Relaxed surfaces of K2Ni3Cu2AlO12 (C2/m)

Miller indices refer to the conventional cell with roughly a = 4.9 Å, b = 8.5 Å, c = 12.8 Å, beta = 90.0°. A slab's termination, or an adsorbate's site, needn't be the most stable one. Unless it was free, the lattice is the bulk crystal's, which may come from another functional.

A (001) slab (2 Al, 4 Cu, 4 K, 6 Ni and 24 O atoms, net moment 6 μB), relaxed in r2SCAN with the first 21 atoms held:
40
Lattice="4.8597 0 0 0 8.4555 0 0 0 28.3847" pbc="T T F"
K 1.638 0 6.816
O 3.22 0 8.771
O 0.808 1.42 8.767
O 3.234 2.788 8.767
O 0.759 4.228 8.771
O 3.234 5.667 8.767
O 0.808 7.035 8.767
Ni 2.42 1.418 9.73
Ni 4.843 2.821 9.716
Al 2.416 4.228 9.69
Ni 4.843 5.635 9.716
Ni 2.42 7.037 9.73
Al 4.849 0 9.753
O 1.631 0 10.675
O 4.025 1.426 10.679
O 1.595 2.802 10.679
O 4.061 4.228 10.675
O 1.595 5.654 10.679
O 4.025 7.03 10.679
K 3.169 0 12.916
K 0.74 4.228 12.916
O 1.467 0 15.072
O 3.99 1.352 15.143
O 1.652 2.863 15.149
O 3.968 4.228 15.137
O 1.652 5.593 15.149
O 3.99 7.103 15.143
Ni 4.815 0 16.113
Cu 2.389 1.403 16.128
Cu 4.829 2.818 16.128
Ni 2.416 4.228 16.147
Cu 4.829 5.637 16.128
Cu 2.389 7.052 16.128
O 3.222 0 17.091
O 0.772 1.338 17.089
O 0.772 7.117 17.089
O 3.188 2.886 17.162
O 0.872 4.228 17.156
O 3.188 5.57 17.162
K 4.111 4.228 19.084

A (001) slab (2 Al, 4 Cu, 4 K, 6 Ni and 24 O atoms, net moment 6 μB), relaxed in r2SCAN with the first 21 atoms held:
40
Lattice="4.8597 0 0 0 8.4555 0 0 0 28.3847" pbc="T T F"
K 4.081 4.228 6.808
O 0.867 4.228 8.718
O 3.271 0 8.75
O 0.762 1.356 8.771
O 3.194 2.883 8.753
O 3.194 5.572 8.753
O 0.762 7.1 8.771
Ni 4.829 0 9.747
Cu 2.397 1.399 9.741
Cu 2.397 7.056 9.741
Cu 4.826 2.821 9.757
Ni 2.398 4.228 9.751
Cu 4.826 5.635 9.757
O 4.028 1.345 10.735
O 1.599 2.883 10.735
O 1.599 5.573 10.735
O 4.028 7.111 10.735
O 1.52 0 10.768
O 3.95 4.228 10.768
K 3.169 0 12.969
K 0.74 4.228 12.969
O 1.634 0 15.176
O 4.027 1.442 15.187
O 1.597 2.818 15.223
O 4.059 4.228 15.245
O 1.597 5.637 15.223
O 4.027 7.014 15.187
Al 4.852 0 16.105
Ni 2.422 1.418 16.141
Ni 2.422 7.037 16.141
Ni 4.845 2.821 16.181
Al 2.416 4.228 16.223
Ni 4.845 5.634 16.181
O 3.225 0 17.086
O 0.811 1.408 17.106
O 3.234 2.774 17.129
O 0.756 4.228 17.14
O 3.234 5.681 17.129
O 0.811 7.048 17.106
K 1.664 0 19.056

A (001) slab with F added as an adsorbate (4 Al, 8 Cu, 1 F, 8 K, 12 Ni and 48 O atoms, net moment 11 μB), relaxed in r2SCAN with the first 42 atoms held:
81
Lattice="-9.7194 0 0 -4.8597 -8.4555 0 0 0 28.3847" pbc="T T F"
K -8.082 0 6.816
K -3.222 0 6.816
O -8.912 -7.035 8.767
O -4.052 -7.035 8.767
O -11.345 -5.667 8.767
O -6.485 -5.667 8.767
O -8.96 -4.228 8.771
O -4.1 -4.228 8.771
O -6.485 -2.788 8.767
O -1.626 -2.788 8.767
O -8.912 -1.42 8.767
O -4.052 -1.42 8.767
O -6.499 0 8.771
O -1.639 0 8.771
Ni -12.159 -7.037 9.73
Ni -7.3 -7.037 9.73
Ni -9.736 -5.635 9.716
Ni -4.876 -5.635 9.716
Al -7.303 -4.228 9.69
Al -2.443 -4.228 9.69
Ni -9.736 -2.821 9.716
Ni -4.876 -2.821 9.716
Ni -7.3 -1.418 9.73
Ni -2.44 -1.418 9.73
Al -4.871 0 9.753
Al -0.011 0 9.753
O -10.554 -7.03 10.679
O -5.694 -7.03 10.679
O -8.124 -5.654 10.679
O -3.265 -5.654 10.679
O -10.518 -4.228 10.675
O -5.658 -4.228 10.675
O -8.124 -2.802 10.679
O -3.265 -2.802 10.679
O -5.694 -1.426 10.679
O -0.835 -1.426 10.679
O -8.088 0 10.675
O -3.228 0 10.675
K -8.98 -4.228 12.916
K -4.12 -4.228 12.916
K -6.55 0 12.916
K -1.69 0 12.916
O -5.699 -7.065 15.147
O -12.887 -5.611 15.14
O -3.181 -2.894 15.07
O -5.678 -1.394 15.14
O -0.804 -1.312 15.069
O -8.191 -0.007 15.106
O -3.366 -0.015 15.066
O -10.563 -7.101 15.157
O -8.026 -5.613 15.205
O -10.538 -4.21 15.16
O -5.738 -4.156 15.183
O -8.142 -2.914 15.2
Ni -4.885 -8.453 16.095
Cu -12.158 -7.049 16.132
Cu -7.291 -7.047 16.142
Ni -12.139 -4.22 16.106
Cu -9.741 -2.825 16.136
Cu -4.88 -2.8 16.113
Cu -2.449 -1.405 16.071
Ni -4.882 -0.012 16.106
Cu -9.715 -5.646 16.185
Cu -4.864 -5.628 16.151
Ni -7.297 -4.228 16.213
Cu -7.326 -1.414 16.168
O -11.315 -8.41 17.099
O -6.469 -8.421 17.059
O -8.9 -7.162 17.094
O -13.758 -7.123 17.085
O -11.387 -5.555 17.143
O -3.972 -4.154 17.084
O -11.336 -2.857 17.076
O -9.04 -1.379 17.086
O -4.125 -1.407 17.055
O -6.481 -5.544 17.2
O -8.838 -4.26 17.216
O -6.539 -2.867 17.19
K -5.387 -4.143 19.424
K -10.964 -4.18 19.451
F -3.319 -4.157 20.566

A (001) slab (4 Al, 8 Cu, 8 K, 12 Ni and 48 O atoms, net moment 12 μB), relaxed in r2SCAN with the first 42 atoms held:
80
Lattice="-9.7194 0 0 -4.8597 -8.4555 0 0 0 28.3847" pbc="T T F"
K -8.082 0 6.816
K -3.222 0 6.816
O -8.912 -7.035 8.767
O -4.052 -7.035 8.767
O -11.345 -5.667 8.767
O -6.485 -5.667 8.767
O -8.96 -4.228 8.771
O -4.1 -4.228 8.771
O -6.485 -2.788 8.767
O -1.626 -2.788 8.767
O -8.912 -1.42 8.767
O -4.052 -1.42 8.767
O -6.499 0 8.771
O -1.639 0 8.771
Ni -12.159 -7.037 9.73
Ni -7.3 -7.037 9.73
Ni -9.736 -5.635 9.716
Ni -4.876 -5.635 9.716
Al -7.303 -4.228 9.69
Al -2.443 -4.228 9.69
Ni -9.736 -2.821 9.716
Ni -4.876 -2.821 9.716
Ni -7.3 -1.418 9.73
Ni -2.44 -1.418 9.73
Al -4.871 0 9.753
Al -0.011 0 9.753
O -10.554 -7.03 10.679
O -5.694 -7.03 10.679
O -8.124 -5.654 10.679
O -3.265 -5.654 10.679
O -10.518 -4.228 10.675
O -5.658 -4.228 10.675
O -8.124 -2.802 10.679
O -3.265 -2.802 10.679
O -5.694 -1.426 10.679
O -0.835 -1.426 10.679
O -8.088 0 10.675
O -3.228 0 10.675
K -8.98 -4.228 12.916
K -4.12 -4.228 12.916
K -6.55 0 12.916
K -1.69 0 12.916
O -5.694 -1.336 15.074
O -0.837 -1.337 15.079
O -8.233 -0.032 15.077
O -3.371 -0.034 15.078
O -10.565 -7.093 15.164
O -5.707 -7.094 15.17
O -12.877 -5.635 15.194
O -8.015 -5.635 15.194
O -10.573 -4.204 15.173
O -5.711 -4.207 15.172
O -8.14 -2.945 15.157
O -3.283 -2.945 15.162
Cu -9.752 -2.833 16.117
Cu -4.892 -2.834 16.116
Cu -7.331 -1.416 16.101
Cu -2.471 -1.416 16.108
Ni -4.896 -0.025 16.101
Ni -0.037 -0.025 16.105
Cu -12.156 -7.071 16.152
Cu -7.296 -7.072 16.155
Cu -9.713 -5.66 16.177
Cu -4.854 -5.66 16.181
Ni -12.147 -4.251 16.176
Ni -7.287 -4.251 16.174
O -11.333 -8.433 17.094
O -6.473 -8.433 17.099
O -13.757 -7.176 17.113
O -8.898 -7.175 17.111
O -11.348 -2.862 17.119
O -6.486 -2.858 17.113
O -9.035 -1.422 17.075
O -4.179 -1.421 17.076
O -11.347 -5.558 17.207
O -6.488 -5.553 17.211
O -8.799 -4.262 17.209
O -3.939 -4.265 17.213
K -10.453 -4.151 19.099
K -5.595 -4.124 19.098
